Relaxed structures: Cu2WS4 on BiOBr

In the stack, the two sheets are strained by up to about 3% to share a cell.

The stack (Bi20Br20Cu10O20S20W5), relaxed in r2SCAN+rVV10:
95
Lattice="12.1962 0 0 0 12.1962 0 0 0 25.5998" pbc="T T F"
Br 10.367 0.61 6.964
Br 6.708 1.829 6.964
Br 3.049 3.049 6.96
Br 11.586 4.269 6.964
Br 7.927 5.488 6.964
Br 4.269 6.708 6.964
Br 0.611 7.928 6.964
Br 9.147 9.147 6.96
Br 5.488 10.367 6.964
Br 1.83 11.586 6.964
Bi 4.268 0.611 8.58
Bi 0.611 1.83 8.58
Bi 9.148 3.049 8.58
Bi 5.488 4.268 8.579
Bi 1.83 5.488 8.579
Bi 10.366 6.708 8.579
Bi 6.709 7.928 8.58
Bi 3.049 9.148 8.58
Bi 11.586 10.366 8.579
Bi 7.928 11.585 8.579
O 0 -0.001 9.849
O 2.439 1.219 9.848
O 4.88 2.439 9.85
O 1.219 3.66 9.847
O 3.66 4.88 9.849
O 9.758 4.877 9.85
O 0.001 6.099 9.847
O 6.098 6.097 9.848
O 8.537 7.317 9.847
O 10.978 8.538 9.848
O 7.316 9.759 9.849
O 9.758 10.978 9.849
O 6.099 0 9.851
O 8.536 1.221 9.854
O 10.975 2.437 9.851
O 7.319 3.658 9.852
O 2.439 7.319 9.852
O 4.877 8.536 9.853
O 1.221 9.757 9.852
O 3.66 10.975 9.852
Bi 10.365 0.609 11.118
Bi 6.707 1.831 11.12
Bi 3.049 3.049 11.126
Bi 11.588 4.269 11.118
Bi 7.928 5.489 11.119
Bi 4.268 6.706 11.118
Bi 0.609 7.928 11.118
Bi 9.149 9.147 11.126
Bi 5.49 10.367 11.12
Bi 1.83 11.587 11.12
Br 4.264 0.629 12.72
Br 0.631 1.827 12.705
Br 5.478 4.271 12.736
Br 1.82 5.473 12.724
Br 10.363 6.725 12.705
Br 6.728 7.92 12.711
Br 11.574 10.366 12.733
Br 7.922 11.572 12.737
Br 9.153 3.051 12.761
Br 3.052 9.147 12.766
S 8.212 0.881 16.026
S 3.323 3.32 16.003
S 7.056 4.345 16.027
S 10.649 5.737 16.05
S 2.171 6.796 16.035
S 5.756 8.187 16.049
S 9.486 9.213 16.003
S 0.895 10.635 16.023
S 4.618 11.657 16.032
S 11.914 1.91 16.051
W 0.309 0.168 17.315
Cu 6.418 0.176 17.302
Cu 10.064 1.384 17.317
Cu 1.543 2.601 17.302
W 7.629 2.611 17.314
Cu 5.188 3.831 17.297
W 2.748 5.05 17.302
Cu 8.843 5.046 17.306
Cu 0.309 6.267 17.309
Cu 3.958 7.494 17.318
W 10.063 7.486 17.306
Cu 7.629 8.711 17.301
W 5.189 9.928 17.325
Cu 11.284 9.922 17.295
Cu 2.752 11.15 17.298
S 2.05 0.748 18.589
S 5.885 2.031 18.584
S 9.367 3.188 18.593
S 1.014 4.466 18.581
S 4.484 5.622 18.585
S 8.324 6.914 18.584
S 11.798 8.072 18.585
S 3.444 9.354 18.597
S 6.935 10.512 18.589
S 10.766 11.773 18.587
